Relaxed surfaces of Hg3B2F12 (R-3)

Miller indices refer to the conventional cell with roughly a = 6.8 Å, c = 35.7 Å. A slab's termination, or an adsorbate's site, needn't be the most stable one. Unless it was free, the lattice is the bulk crystal's, which may come from another functional.

A (0001) slab (4 B, 24 F and 6 Hg atoms), relaxed in r2SCAN+rVV10:
34
Lattice="6.7788 0 0 -3.3894 5.8707 0 0 0 28.0781" pbc="T T F"
F 0 0 7.236
B 0 0 8.57
F 0.512 1.228 9.097
F -2.582 4.813 9.097
F 2.07 5.701 9.097
F 2.303 0.302 11.093
F 5.366 1.843 11.093
F 2.5 3.725 11.093
Hg 0.93 1.991 11.282
Hg -2.13 4.07 11.282
Hg 1.2 5.68 11.282
F 0 3.914 11.982
F 0 0 12.73
F 3.811 0.7 13.487
F 2.09 2.221 13.487
F 4.267 2.95 13.487
B 3.389 1.957 13.9
B 0 0 14.178
F -0.421 1.257 14.592
F 2.511 4.877 14.592
F -2.09 5.607 14.592
F 3.389 1.957 15.348
F 0 3.914 16.096
Hg -1.2 2.148 16.796
Hg 2.13 3.757 16.796
Hg -0.93 5.836 16.796
F 4.802 0.114 16.986
F 1.087 1.655 16.986
F 4.279 4.102 16.986
F 2.877 0.729 18.981
F 4.709 2.127 18.981
F 2.582 3.014 18.981
B 3.389 1.957 19.508
F 3.389 1.957 20.842

A (11-20) slab (16 B, 96 F and 24 Hg atoms), relaxed in r2SCAN+rVV10:
136
Lattice="11.7413 0 0 3.9138 11.6694 0 0 0 29.3736" pbc="T T F"
F 13.825 9.117 7.529
F 9.834 9.027 7.929
F 6.247 5.647 8.131
F 12.154 11.332 8.364
Hg 7.868 8.666 8.514
F 8.875 6.416 8.608
Hg 11.922 8.83 8.604
F 4.869 11.201 8.693
F 9.854 1.241 8.898
F 6.727 3.513 8.897
Hg 3.685 9.141 8.942
F 7.153 11.098 8.888
F 5.842 8.446 8.996
F 11.104 6.436 9.105
B 6.145 4.809 9.187
B 9.033 0.24 9.363
F 4.781 4.599 9.518
B 9.84 6.045 9.547
B 5.984 11.521 9.516
F 2.098 1.246 9.683
F 1.922 3.836 9.691
F 9.814 4.617 9.666
F 13.623 7.872 9.852
F 13.7 10.869 9.965
F 8.149 0.807 10.338
F 6.843 5.264 10.325
Hg 11.888 3.245 10.518
Hg 3.664 2.955 10.819
Hg 8.008 3.095 10.764
F 9.545 6.595 10.791
F 11.362 8.919 10.836
F 8.014 9.027 10.766
F 5.809 10.909 10.756
F 4.043 8.913 11.185
F 10.183 2.634 11.525
F 5.729 2.836 11.595
F 4.042 0.697 11.716
F 12.062 5.465 11.703
Hg 6.101 8.645 11.811
Hg 13.493 8.578 11.87
F 2.997 6.351 12.061
F 1.84 2.876 12.213
Hg 9.707 8.698 12.246
F 10.596 10.984 12.378
F 5.241 6.392 12.508
F 12.872 10.927 12.585
F 7.977 3.823 12.905
B 3.9 0.268 13.049
F 4.009 4.534 13.01
B 11.743 5.743 13.029
B 3.99 5.983 12.955
F 7.812 1.18 13.091
F 7.818 7.735 13.082
F 7.817 10.525 13.087
B 11.691 11.429 13.123
F 11.637 7.181 13.151
F 10.505 5.191 13.352
F 2.689 0.739 13.561
F 4.963 0.765 13.81
Hg 5.991 3.023 13.87
F 12.734 5.311 13.89
Hg 9.642 2.924 14.008
F 13.804 8.817 13.963
F 5.463 8.791 14.072
F 3.712 6.455 14.234
Hg 2.215 3.078 14.304
F 11.553 11.008 14.455
F 9.914 8.894 14.551
F 11.612 2.775 14.823
F 9.973 0.661 14.918
F 6.072 5.214 15.139
Hg 7.569 8.591 15.07
F 4.322 2.879 15.302
F 7.721 2.852 15.41
Hg 11.884 8.745 15.366
F 8.791 6.358 15.483
Hg 3.793 8.646 15.503
F 4.821 10.905 15.564
F 7.096 10.93 15.813
F 11.021 6.478 16.022
F 9.888 4.488 16.223
B 9.835 0.24 16.251
F 1.968 1.144 16.286
F 1.967 3.934 16.291
B 9.783 5.927 16.345
F 13.714 10.49 16.282
B 5.885 11.401 16.325
B 5.795 5.687 16.418
F 5.776 7.136 16.364
F 13.549 7.846 16.469
F 8.654 0.742 16.789
F 4.544 5.277 16.866
F 10.93 0.686 16.996
Hg 11.818 2.971 17.128
F 7.944 8.793 17.16
F 6.787 5.318 17.313
Hg 8.033 3.091 17.503
Hg 3.684 3.025 17.562
F 9.464 6.204 17.671
F 5.742 10.972 17.658
F 4.055 8.833 17.779
F 11.343 9.035 17.849
F 5.742 2.756 18.188
F 10.163 2.75 18.537
F 3.975 0.76 18.618
F 1.771 2.643 18.608
F 11.981 5.074 18.583
Hg 13.518 8.574 18.609
Hg 6.12 8.714 18.555
Hg 9.637 8.424 18.855
F 2.942 6.405 19.049
F 13.376 10.862 19.036
F 7.826 0.8 19.408
F 7.903 3.798 19.521
F 11.712 7.053 19.707
F 7.863 7.833 19.683
F 7.686 10.423 19.691
B 11.686 5.625 19.826
B 3.801 0.148 19.857
F 5.003 7.07 19.856
B 12.492 11.429 20.011
B 3.639 6.86 20.186
F 10.421 5.233 20.269
Hg 6.099 2.528 20.431
F 3.943 3.224 20.377
F 2.631 0.572 20.485
F 3.058 8.156 20.476
F 11.672 10.428 20.475
F 4.915 0.468 20.681
Hg 9.604 2.84 20.77
F 12.651 5.253 20.765
Hg 1.917 3.003 20.86
F 9.372 0.337 21.009
F 3.537 6.023 21.243
F 11.691 2.642 21.444
F 7.701 2.552 21.844

A (0001) slab (8 B, 48 F and 12 Hg atoms), relaxed in r2SCAN+rVV10 with the first 42 atoms held:
68
Lattice="6.7788 0 0 -3.3894 5.8707 0 0 0 39.7475" pbc="T T F"
F 3.802 0.705 13.445
F 2.099 2.225 13.445
F 4.267 2.94 13.445
B 3.389 1.957 13.879
B 0 0 14.199
F -0.413 1.252 14.633
F 2.512 4.888 14.633
F -2.099 5.602 14.633
F 3.389 1.957 15.306
F 0 3.914 16.067
Hg -1.145 2.151 16.856
Hg 2.099 3.804 16.856
Hg -0.954 5.786 16.856
F 4.767 0.172 17.034
F 1.155 1.656 17.034
F 4.246 4.042 17.034
F 0 3.914 18.739
F 2.626 0.884 19.142
F 4.7 1.832 19.142
F 2.842 3.155 19.142
B 3.389 1.957 19.601
B 0 3.914 20.146
F 0.547 2.716 20.605
F -1.311 4.039 20.605
F 0.764 4.987 20.605
F 3.389 1.957 21.008
F -0.857 1.829 22.713
F 2.234 4.214 22.713
F -1.377 5.698 22.713
Hg 4.343 0.084 22.891
Hg 1.291 2.067 22.891
Hg 4.534 3.719 22.891
F 3.389 1.957 23.68
F 0 3.914 24.441
F 5.489 0.269 25.115
F 0.878 0.983 25.115
F 3.802 4.619 25.115
B 0 0 25.548
B 0 3.914 25.868
F -0.878 2.931 26.302
F 1.29 3.645 26.302
F -0.413 5.165 26.302
F 0 0 7.215
B 0 0 8.549
F 0.52 1.225 9.076
F -2.589 4.808 9.076
F 2.069 5.709 9.076
F 2.296 0.297 11.065
F 5.374 1.84 11.065
F 2.499 3.734 11.065
Hg 0.933 1.992 11.262
Hg -2.131 4.067 11.262
Hg 1.198 5.683 11.262
F 0 3.914 11.967
F 0 0 12.76
F 0 0 26.987
F 3.389 1.957 27.781
Hg 2.192 0.188 28.485
Hg 5.52 1.804 28.485
Hg 2.456 3.879 28.485
F 0.891 2.137 28.683
F -1.984 4.031 28.683
F 1.093 5.574 28.683
F 1.321 0.162 30.672
F 5.978 1.063 30.672
F 2.869 4.646 30.672
B 0 0 31.199
F 0 0 32.533

A (01-15) slab (20 B, 120 F and 30 Hg atoms), relaxed in r2SCAN+rVV10 with the first 68 atoms held:
170
Lattice="6.7788 0 0 3.3894 15.2286 0 0 0 36.7615" pbc="T T F"
F 0.878 1.017 14.247
F 4.767 5.76 14.175
Hg 2.435 5.459 14.257
F 4.7 8.442 14.258
B 3.389 8.874 14.457
F 7.326 10.131 14.52
F 9.013 12.709 14.727
F 5.489 0.557 14.794
F 2.626 7.833 14.984
F 3.389 3.651 15.185
Hg 4.534 12.528 15.22
B 6.779 0.717 15.279
F 3.389 9.952 15.361
F 7.636 4.475 15.708
Hg 5.488 4.185 15.777
F 3.802 14.809 15.959
F 6.779 13.84 16.067
F 6.779 1.811 16.196
F 2.977 0.842 16.304
Hg 8.07 11.466 16.486
F 5.922 11.176 16.555
F 3.389 5.699 16.902
Hg 2.245 3.123 17.043
B 6.779 14.934 16.984
F 3.389 12 17.078
F 4.153 7.818 17.279
F 4.545 2.942 17.536
F 8.069 15.094 17.469
F 6.232 5.52 17.743
B 3.389 6.777 17.806
F 2.078 7.209 18.005
Hg 4.343 10.192 18.006
F 5.901 14.635 18.016
F 8.791 9.891 18.088
F 1.377 1.988 18.674
F 7.656 12.473 18.745
Hg 5.825 1.687 18.756
F 1.311 4.67 18.756
B 6.779 5.102 18.955
F 3.937 6.359 19.019
F 5.624 8.937 19.225
F 5.489 12.014 19.293
F 6.015 4.061 19.483
Hg 7.924 8.756 19.719
F 3.389 15.108 19.684
B 6.779 12.174 19.778
F 6.779 6.18 19.859
F 4.246 0.703 20.207
Hg 2.099 0.413 20.275
F 7.191 11.037 20.458
F 3.389 10.068 20.566
F 6.779 13.267 20.694
F 2.977 12.298 20.802
Hg 4.68 7.694 20.985
F 2.533 7.404 21.053
F 6.779 1.927 21.401
B 3.389 11.162 21.483
Hg 9.023 14.58 21.541
F 6.779 8.228 21.576
F 7.543 4.046 21.777
F 4.68 11.322 21.967
F 4.545 14.398 22.035
F 2.842 1.748 22.241
B 6.779 3.005 22.305
F 5.468 3.437 22.504
Hg 7.733 6.42 22.504
F 2.512 10.863 22.515
F 5.401 6.119 22.587
F 3.508 6.361 7.223
F 2.577 3.341 7.57
F 2.989 8.592 7.584
Hg 4.497 3.953 7.706
F 6.526 4.149 7.727
F 3.346 13.231 7.95
F 0.669 0.191 8.111
B 3.494 7.421 8.129
F 4.76 10.656 8.548
F 4.827 7.631 8.566
F 7.341 12.457 8.769
B 3.426 14.38 8.78
Hg 2.727 11.118 8.862
Hg 0.89 2.66 9.003
F 8.911 14.76 9.14
F 5.43 2.222 9.225
F 2.693 7.043 9.239
F 8.177 9.666 9.79
Hg 5.894 9.353 9.862
F 4.147 14.011 9.934
F 4.391 4.924 9.976
F 2.186 1.361 10.212
B 7.207 12.587 10.159
F 2.181 4.38 10.289
F 6.238 11.681 10.606
F 6.834 13.866 10.596
F 6.807 7.446 10.695
F 8.495 12.297 10.687
Hg 4.517 1.092 10.785
B 3.421 4.554 10.902
F 4.28 8.349 11.27
Hg 2.103 7.976 11.367
F 6.786 2.378 11.605
F 3.803 3.416 11.595
F 3.309 5.646 11.839
F 6.405 4.622 11.855
Hg 1.263 0.08 11.951
F 9.297 14.902 12.091
F 6.767 9.541 12.389
B 6.805 3.473 12.531
Hg 5.606 6.916 12.526
F 3.36 0.59 12.596
F 7.427 11.692 12.894
F 1.329 3.613 13.004
F 7.873 6.749 13.101
F 2.825 9.313 13.246
B 6.724 10.58 13.35
F 5.924 3.169 13.567
F 5.385 10.937 13.571
F 5.381 13.684 13.56
Hg 7.693 14.007 13.564
F 4.783 0.942 23.19
F 4.244 8.71 23.195
Hg 5.865 13.101 23.197
F 8.176 13.424 23.202
B 3.445 1.299 23.411
F 7.344 2.566 23.515
F 2.295 5.131 23.66
F 2.061 8.266 23.757
F 2.741 0.187 23.868
Hg 4.562 4.963 24.236
B 3.363 8.406 24.23
F 6.808 11.289 24.165
F 3.401 2.338 24.372
F 4.261 12.206 24.671
Hg 8.905 11.8 24.811
F 6.859 6.233 24.923
F 3.763 7.258 24.906
F 6.366 8.464 25.167
F 3.382 9.501 25.156
Hg 1.286 3.903 25.395
F 5.888 3.53 25.491
B 6.748 7.325 25.859
Hg 5.651 10.787 25.977
F 3.362 4.433 26.067
F 5.063 14.811 26.074
F 3.93 0.199 26.155
F 6.724 13.242 26.165
F 7.987 7.499 26.472
F 7.982 10.519 26.549
B 6.351 14.521 26.602
F 5.777 6.955 26.785
F 9.411 13.096 26.828
Hg 4.274 2.526 26.899
F 1.992 2.213 26.971
F 7.475 4.836 27.523
F 4.738 9.657 27.536
F 4.647 12.348 27.621
Hg 2.499 9.219 27.758
Hg 0.663 0.762 27.9
B 3.353 12.728 27.982
F 6.217 14.65 27.993
F 5.409 1.223 28.213
F 5.341 4.248 28.195
B 6.675 4.458 28.632
F 2.72 11.688 28.65
F 3.433 13.877 28.812
F 3.642 7.73 29.034
Hg 5.671 7.926 29.055
F 7.179 3.287 29.177
F 7.591 8.538 29.192
F 6.66 5.518 29.538

A (11-20) slab (24 B, 144 F and 36 Hg atoms), relaxed in r2SCAN+rVV10 with the first 68 atoms held:
204
Lattice="11.7413 0 0 3.9138 11.6694 0 0 0 36.1525" pbc="T T F"
F 11.569 2.84 15.004
F 9.909 0.731 15.071
F 6.139 5.241 15.091
Hg 7.717 8.652 15.091
F 4.214 2.84 15.226
Hg 11.936 8.652 15.237
Hg 3.83 8.652 15.428
F 7.699 2.84 15.525
F 8.801 6.429 15.504
F 4.798 10.938 15.618
F 7.069 10.938 15.834
F 11.036 6.429 15.969
B 9.784 0.273 16.382
F 1.957 1.134 16.382
F 1.957 3.807 16.382
F 9.784 4.568 16.382
B 5.871 5.675 16.382
B 9.784 5.995 16.382
F 5.871 7.102 16.382
F 13.698 7.863 16.382
F 13.698 10.535 16.382
B 5.871 11.397 16.382
F 4.619 5.241 16.794
F 8.587 0.731 16.929
F 10.857 0.731 17.145
F 7.956 8.83 17.238
Hg 11.826 3.018 17.335
F 6.854 5.241 17.259
Hg 3.719 3.018 17.526
F 11.441 8.83 17.537
Hg 7.938 3.018 17.672
F 9.516 6.429 17.672
F 5.746 10.938 17.693
F 4.086 8.83 17.759
F 5.698 2.84 18.394
F 4.039 0.731 18.46
F 12.01 5.241 18.481
Hg 13.588 8.652 18.48
F 10.085 2.84 18.616
Hg 6.065 8.652 18.626
Hg 9.7 8.652 18.817
F 1.829 2.84 18.914
F 2.931 6.429 18.893
F 10.668 10.938 19.007
F 12.939 10.938 19.224
F 5.165 6.429 19.358
B 3.914 0.273 19.771
F 7.828 1.134 19.771
F 7.828 3.807 19.771
F 3.914 4.568 19.771
B 11.741 5.675 19.771
B 3.914 5.995 19.771
F 11.741 7.102 19.771
F 7.828 7.863 19.771
F 7.828 10.535 19.771
B 11.741 11.397 19.771
F 10.49 5.241 20.184
F 2.716 0.731 20.318
F 4.987 0.731 20.535
F 12.724 5.241 20.649
F 13.826 8.83 20.628
Hg 5.955 3.018 20.725
Hg 9.59 3.018 20.916
F 5.57 8.83 20.926
Hg 2.067 3.018 21.062
F 3.645 6.429 21.061
F 9.957 8.83 21.148
F 11.616 10.938 21.082
F 13.889 9.117 7.491
F 9.892 9.017 7.93
F 6.287 5.571 8.156
F 12.399 11.413 8.323
Hg 7.919 8.601 8.506
Hg 11.989 8.86 8.526
F 8.937 6.378 8.558
F 4.942 11.146 8.63
Hg 3.758 9.105 8.921
F 7.222 11.033 8.855
F 10.087 1.269 9.03
F 6.724 3.455 8.991
F 5.884 8.371 8.966
F 11.16 6.419 9.081
B 6.17 4.772 9.24
B 9.209 0.265 9.395
B 9.899 6.024 9.514
B 6.048 11.463 9.474
F 2.164 1.182 9.647
F 4.806 4.605 9.587
F 1.91 3.753 9.701
F 9.865 4.602 9.662
F 13.678 7.88 9.797
F 13.824 10.857 10.001
F 8.272 0.808 10.327
F 6.89 5.25 10.357
Hg 11.854 3.165 10.513
F 9.581 6.603 10.744
F 8.031 9.018 10.743
F 5.851 10.841 10.705
F 11.403 8.947 10.753
Hg 3.652 2.941 10.853
Hg 8.009 3.078 10.863
F 4.097 8.867 11.187
F 10.157 2.662 11.621
F 5.715 2.835 11.646
F 4.05 0.685 11.736
F 12.058 5.383 11.69
Hg 6.133 8.589 11.841
Hg 13.516 8.626 11.798
F 2.96 6.358 12.062
F 1.782 2.804 12.22
Hg 9.74 8.7 12.164
F 10.649 10.988 12.358
F 5.21 6.352 12.489
F 12.925 10.975 12.578
B 3.953 5.961 12.945
F 7.954 3.844 13.002
F 3.942 4.517 13.003
B 11.752 5.708 13.003
B 3.924 0.25 13.068
F 7.824 1.194 13.117
F 11.684 7.154 13.081
F 7.848 7.741 13.078
F 7.848 10.506 13.097
B 11.731 11.441 13.122
F 10.502 5.202 13.353
F 2.712 0.709 13.59
F 4.993 0.741 13.822
Hg 5.989 3.021 13.93
F 12.735 5.276 13.879
F 13.814 8.846 13.892
F 5.556 8.813 14.134
Hg 9.611 3 14.154
F 3.704 6.443 14.228
Hg 2.107 3.011 14.317
F 9.947 8.884 14.433
F 11.597 10.987 14.441
F 9.929 0.683 21.711
F 11.578 2.786 21.719
Hg 7.678 8.658 21.835
F 6.081 5.226 21.925
F 4.229 2.857 22.019
Hg 11.914 8.67 21.999
Hg 3.795 8.648 22.223
F 7.712 2.824 22.261
F 8.79 6.393 22.273
F 4.791 10.929 22.33
F 7.073 10.961 22.563
F 11.024 6.468 22.8
B 9.795 0.229 23.03
F 13.702 10.476 23.035
F 1.936 1.163 23.055
F 1.936 3.928 23.075
F 9.841 4.516 23.071
B 9.774 5.961 23.149
F 5.842 7.152 23.15
B 5.86 11.419 23.084
B 5.831 5.708 23.208
F 13.571 7.826 23.151
F 8.601 0.695 23.574
F 4.574 5.318 23.663
F 10.876 0.681 23.795
F 8.002 8.865 23.933
Hg 11.786 2.97 23.989
F 6.824 5.311 24.09
Hg 3.651 3.081 24.312
Hg 8.01 3.044 24.354
F 5.734 10.985 24.417
F 9.468 6.286 24.463
F 4.069 8.834 24.507
F 11.369 9.008 24.532
F 5.688 2.803 24.965
Hg 13.517 8.591 25.29
Hg 6.132 8.728 25.299
F 3.934 0.828 25.448
F 1.754 2.651 25.41
F 10.123 2.723 25.4
F 11.945 5.067 25.409
Hg 9.672 8.505 25.64
F 2.895 6.419 25.795
F 13.254 10.861 25.825
F 7.702 0.813 26.151
F 7.847 3.79 26.355
F 11.66 7.067 26.49
F 7.875 7.917 26.451
F 7.621 10.487 26.506
B 11.626 5.645 26.638
F 4.978 7.064 26.565
B 3.737 0.207 26.679
B 12.317 11.404 26.758
B 3.614 6.897 26.912
F 10.365 5.25 27.071
F 11.438 10.401 27.123
Hg 6.027 2.564 27.231
F 3.901 3.298 27.187
F 3.061 8.214 27.162
F 2.563 0.637 27.297
F 4.842 0.524 27.522
Hg 9.537 2.809 27.627
Hg 1.865 3.068 27.646
F 12.589 5.291 27.595
F 9.126 0.257 27.829
F 3.497 6.098 27.997
F 11.634 2.652 28.223
F 7.637 2.553 28.662
